Relaxed surfaces of PbTi2O6 (P-31m)

Miller indices refer to the conventional cell with roughly a = 5.1 Å, c = 4.6 Å. A slab's termination, or an adsorbate's site, needn't be the most stable one. Unless it was free, the lattice is the bulk crystal's, which may come from another functional.

A (10-11) slab (24 O, 4 Pb and 8 Ti atoms), relaxed in r2SCAN+rVV10:
36
Lattice="5.0825 0 0 2.5412 6.3346 0 0 0 26.5689" pbc="T T F"
O 4.109 5.775 7.36
O 0.946 2.123 7.629
Ti 0.246 0.519 8.116
O 6.812 4.952 8.13
O 3.512 1.038 8.534
Pb 2.541 2.999 8.649
Ti 5.185 5.583 8.773
O 4.37 3.869 9.344
O 1.002 0.217 9.727
O 1.616 2.822 10.561
O 5.871 5.428 10.756
Ti 5.101 3.774 11.205
O 4.163 1.977 11.401
Pb 5.074 0.025 11.679
O 3.437 4.38 11.944
Ti 2.556 2.638 12.22
O 1.804 0.879 12.559
O 5.972 3.485 12.893
O 6.734 6.126 13.676
O 3.278 2.398 14.01
Ti 2.526 0.638 14.349
O 4.187 5.231 14.625
Pb 5.091 3.251 14.89
O 0.92 1.299 15.168
Ti 2.522 5.837 15.364
O 1.752 4.183 15.813
O 3.467 0.454 16.008
O 4.08 3.059 16.842
O 3.254 5.741 17.225
Ti 2.439 4.028 17.796
Pb 2.542 0.277 17.92
O 1.57 2.238 18.035
O 5.894 4.659 18.439
Ti 4.837 2.758 18.453
O 4.137 1.153 18.94
O 3.515 3.835 19.209

A (10-12) slab (36 O, 6 Pb and 12 Ti atoms), relaxed in r2SCAN+rVV10:
54
Lattice="5.0825 0 0 0 9.912 0 0 0 26.6745" pbc="T T F"
O 2.11 8.769 7.175
O 2.864 2.25 7.408
Ti 2.327 0.504 7.959
O 4.095 6.871 7.99
O 1.618 5.824 8.386
Pb 2.546 3.962 8.492
O 0.731 0.804 8.607
Ti 2.566 7.645 8.561
O 3.243 9.435 9.245
O 4.452 4.393 9.281
Ti 4.993 6.341 9.51
O 0.905 7.936 9.735
O 1.619 3.017 10.147
O 3.425 6.813 10.412
Pb 5.071 9.856 10.356
O 4.141 1.958 10.699
Ti 0.014 3.668 11.043
O 0.761 5.426 11.142
O 1.797 0.577 11.447
Ti 2.57 2.355 11.716
O 3.43 4.085 11.923
O 4.17 9.08 12.117
Pb 2.523 6.058 12.227
O 0.874 2.908 12.581
O 1.624 7.984 12.655
Ti 2.53 9.672 12.993
O 3.285 1.529 13.304
O 4.339 6.568 13.37
Ti 0.011 8.336 13.681
O 0.918 0.113 14.02
O 1.667 5.188 14.093
Pb 0.018 2.039 14.448
O 3.454 8.928 14.558
O 4.193 4.012 14.751
Ti 5.053 5.742 14.958
O 0.745 7.52 15.228
O 1.78 2.671 15.533
Ti 2.527 4.429 15.631
O 3.483 6.138 15.976
O 4.198 1.284 16.262
Pb 2.552 8.153 16.319
O 0.922 5.08 16.528
O 1.636 0.16 16.94
Ti 2.631 1.755 17.165
O 3.172 3.704 17.394
O 4.38 8.574 17.43
Ti 5.058 0.452 18.113
O 1.81 7.293 18.067
Pb 5.077 4.134 18.183
O 0.924 2.273 18.289
O 3.529 1.226 18.685
Ti 0.214 7.592 18.716
O 4.76 5.846 19.266
O 0.431 9.24 19.499

A (11-22) slab (42 O, 7 Pb and 14 Ti atoms), relaxed in r2SCAN+rVV10:
63
Lattice="6.8253 0 0 0 8.8031 0 0 0 25.4528" pbc="T T F"
O 5.92 0 7.135
O 1.727 0 7.376
O 5.819 2.663 7.48
O 5.819 6.14 7.48
Pb 3.888 0 7.788
Ti 0.443 1.584 7.768
O 1.703 2.824 7.834
O 1.703 5.979 7.834
Ti 0.443 7.219 7.768
O 4.045 4.402 8.958
O 3.883 1.592 9.144
O 3.883 7.211 9.144
Ti 5.29 2.966 9.198
Ti 5.29 5.837 9.198
Pb 1.873 4.402 9.258
O 6.709 1.512 9.515
O 6.709 7.291 9.515
O 6.517 4.402 9.578
O 2.175 0 10.707
O 2.051 2.859 10.859
O 2.051 5.944 10.859
Pb 0.032 0 11.079
Ti 3.437 1.505 11.059
Ti 3.437 7.298 11.059
O 4.786 2.837 11.186
O 4.786 5.966 11.186
O 4.683 0 11.279
O 0.275 4.402 12.413
O 0.148 1.568 12.558
O 0.148 7.235 12.558
Ti 1.52 2.959 12.726
Pb 4.933 4.402 12.726
Ti 1.52 5.844 12.726
O 2.892 1.568 12.895
O 2.892 7.235 12.895
O 2.766 4.402 13.04
O 5.183 0 14.174
O 5.08 2.837 14.266
O 5.08 5.966 14.266
Pb 3.008 0 14.374
Ti 6.429 1.505 14.394
Ti 6.429 7.298 14.394
O 0.99 2.859 14.594
O 0.99 5.944 14.594
O 0.866 0 14.746
O 3.157 1.512 15.938
O 3.349 4.402 15.875
O 3.157 7.291 15.938
Pb 1.168 4.402 16.195
O 5.982 1.592 16.309
Ti 4.576 2.966 16.255
Ti 4.576 5.837 16.255
O 5.982 7.211 16.309
O 5.821 4.402 16.495
O 1.338 2.824 17.619
O 1.338 5.979 17.619
Pb 5.978 0 17.664
Ti 2.598 1.584 17.685
Ti 2.598 7.219 17.685
O 4.047 2.663 17.973
O 4.047 6.14 17.973
O 1.313 0 18.077
O 3.946 0 18.318

A (2-1-12) slab (42 O, 7 Pb and 14 Ti atoms), relaxed in r2SCAN+rVV10:
63
Lattice="6.8253 0 0 0 8.8031 0 0 0 27.4197" pbc="T T F"
O 0.162 0 7.444
O 2.333 1.482 8.222
O 2.333 7.321 8.222
Ti 0.588 1.356 8.603
Ti 0.588 7.447 8.603
Pb 3.804 0 8.704
O 5.288 1.565 8.834
O 5.288 7.238 8.834
O 4.901 4.402 9.044
O 0.393 2.968 9.717
O 0.393 5.835 9.717
O 0.646 0 9.901
Ti 5.255 2.991 10.128
Ti 5.255 5.813 10.128
Pb 1.831 4.402 10.444
O 3.326 2.831 10.592
O 3.326 5.972 10.592
O 3.243 0 10.778
O 5.459 4.402 11.526
O 5.335 1.56 11.629
O 5.335 7.243 11.629
Pb 6.811 0 12.045
Ti 3.476 1.477 11.998
Ti 3.476 7.326 11.998
O 1.478 1.57 12.309
O 1.478 7.233 12.309
O 1.319 4.402 12.477
O 3.581 0 13.272
O 3.441 2.837 13.379
O 3.441 5.966 13.379
Ti 1.52 2.885 13.71
Pb 4.933 4.402 13.71
Ti 1.52 5.918 13.71
O 6.425 2.837 14.041
O 6.425 5.966 14.041
O 6.285 0 14.148
O 1.722 4.402 14.942
O 1.563 1.57 15.111
O 1.563 7.233 15.111
Pb 3.055 0 15.375
Ti 6.389 1.477 15.422
Ti 6.389 7.326 15.422
O 4.531 1.56 15.791
O 4.531 7.243 15.791
O 4.407 4.402 15.894
O 6.622 0 16.641
O 6.54 2.831 16.828
O 6.54 5.972 16.828
Pb 1.209 4.402 16.975
Ti 4.611 2.991 17.292
Ti 4.611 5.813 17.292
O 2.395 0 17.519
O 2.648 2.968 17.703
O 2.648 5.835 17.703
O 4.965 4.402 18.375
O 4.578 1.565 18.585
O 4.578 7.238 18.585
Pb 6.062 0 18.716
Ti 2.453 1.356 18.817
Ti 2.453 7.447 18.817
O 0.707 1.482 19.197
O 0.707 7.321 19.197
O 2.879 0 19.976

A (0001) slab (36 O, 6 Pb and 12 Ti atoms), relaxed in r2SCAN+rVV10:
54
Lattice="5.0825 0 0 0 8.8031 0 0 0 28.3667" pbc="T T F"
Pb 0.043 0 7.39
O 1.557 2.65 8.536
O 1.557 6.154 8.536
O 1.852 0 8.599
O 4.173 1.52 8.624
O 4.453 4.402 8.552
O 4.173 7.283 8.624
Ti 0.024 2.985 9.507
Ti 0.024 5.818 9.507
Ti 2.513 1.527 9.635
Ti 2.513 7.276 9.635
O 3.245 0 10.727
O 0.906 1.573 10.731
O 3.443 2.859 10.664
O 0.777 4.402 10.65
O 3.443 5.945 10.664
O 0.906 7.231 10.731
Pb 5.077 0 11.876
Pb 2.544 4.402 11.869
O 1.804 0 13.148
O 4.179 1.559 13.144
O 1.643 2.843 13.14
O 4.348 4.402 13.127
O 1.643 5.96 13.14
O 4.179 7.245 13.144
Ti 2.544 1.468 14.199
Ti 5.079 2.934 14.167
Ti 5.079 5.869 14.167
Ti 2.544 7.335 14.199
O 3.276 0 15.24
O 0.898 1.559 15.226
O 3.445 2.843 15.222
O 0.738 4.402 15.219
O 3.445 5.96 15.222
O 0.898 7.244 15.226
Pb 5.079 0 16.497
Pb 2.547 4.402 16.491
O 1.635 2.829 17.635
O 4.379 4.402 17.64
O 1.635 5.974 17.635
O 1.764 0 17.716
O 4.181 1.543 17.703
O 4.181 7.26 17.703
Ti 0.028 2.875 18.732
Ti 0.028 5.929 18.732
Ti 2.517 1.416 18.86
Ti 2.517 7.387 18.86
O 3.451 2.882 19.743
O 3.451 5.921 19.743
O 3.171 0 19.815
O 0.984 1.752 19.831
O 0.689 4.402 19.767
O 0.984 7.051 19.831
Pb 2.499 4.402 20.977

A (10-11) slab (36 O, 6 Pb and 12 Ti atoms), relaxed in r2SCAN+rVV10 with the first 18 atoms held:
54
Lattice="5.0825 0 0 2.5412 6.3346 0 0 0 32.8997" pbc="T T F"
O 6.721 6.134 13.681
O 3.278 2.391 14.012
Ti 2.541 0.619 14.34
O 4.18 5.247 14.598
Pb 5.082 3.276 14.867
O 0.902 1.305 15.136
Ti 2.541 5.934 15.395
O 1.805 4.161 15.722
O 3.444 0.419 16.053
O 4.18 3.075 16.846
O 3.278 5.667 17.177
Ti 2.541 3.895 17.505
O 1.639 2.189 17.764
Pb 2.541 0.218 18.033
O 5.985 4.581 18.301
Ti 5.082 2.875 18.56
O 4.346 1.103 18.888
O 3.444 3.695 19.219
O 4.107 5.776 7.359
O 0.943 2.122 7.628
Ti 0.243 0.518 8.116
O 6.809 4.952 8.128
O 3.509 1.038 8.532
Pb 2.537 3 8.648
Ti 5.183 5.586 8.771
O 4.368 3.868 9.34
O 0.999 0.216 9.727
O 1.615 2.82 10.56
O 5.871 5.427 10.754
Ti 5.1 3.771 11.194
O 4.161 1.976 11.4
Pb 5.072 0.024 11.684
O 3.435 4.379 11.941
Ti 2.556 2.639 12.224
O 1.804 0.879 12.558
O 5.97 3.487 12.886
O 1.654 0.006 20.014
O 5.819 2.615 20.342
Ti 5.067 0.855 20.676
O 6.73 5.449 20.958
Pb 2.552 3.47 21.216
O 3.463 1.518 21.5
Ti 5.065 6.057 21.705
O 4.294 4.401 22.146
O 0.926 0.674 22.34
O 1.542 3.278 23.172
O 5.797 5.961 23.56
Ti 4.982 4.243 24.129
Pb 5.087 0.494 24.252
O 4.115 2.456 24.367
Ti 2.298 2.976 24.783
O 3.356 4.877 24.772
O 1.598 1.371 25.272
O 6.058 4.053 25.541
